Relaxed surfaces of TaNbHf2C4 (R-3m)

Miller indices refer to the conventional cell with roughly a = 3.2 Å, c = 31.6 Å. A slab's termination, or an adsorbate's site, needn't be the most stable one. Unless it was free, the lattice is the bulk crystal's, which may come from another functional.

A (01-18) slab (20 C, 10 Hf, 5 Nb and 5 Ta atoms), relaxed in r2SCAN:
40
Lattice="3.214 0 0 0 12.8796 0 0 0 24.1628" pbc="T T F"
C 0 0.049 7.532
C 0 3.192 7.518
C 0 9.598 7.517
Hf 1.607 4.848 7.606
C 0 6.509 7.555
Hf 1.607 11.279 7.598
Nb 1.607 1.616 7.696
Ta 1.607 8.055 7.712
C 1.607 1.607 9.748
C 1.607 4.887 9.792
C 1.607 8.029 9.759
C 1.607 11.308 9.776
Hf 0 3.266 9.862
Ta 0 6.422 9.886
Hf 0 9.712 9.877
Nb 0 12.861 9.87
C 0 0.021 12.053
Hf 1.607 1.636 12.069
C 0 3.277 12.112
Ta 1.607 4.859 12.081
C 0 6.442 12.051
Hf 1.607 8.083 12.094
C 0 9.698 12.11
Nb 1.607 11.299 12.081
Hf 0 0.006 14.285
Ta 0 3.297 14.277
Hf 0 6.453 14.301
Nb 0 9.737 14.293
C 1.607 1.689 14.404
C 1.607 4.831 14.37
C 1.607 8.111 14.415
C 1.607 11.29 14.387
Ta 1.607 1.664 16.451
Nb 1.607 8.102 16.466
C 0 0.121 16.646
C 0 3.21 16.607
Hf 1.607 4.871 16.557
C 0 6.527 16.645
C 0 9.669 16.63
Hf 1.607 11.32 16.564
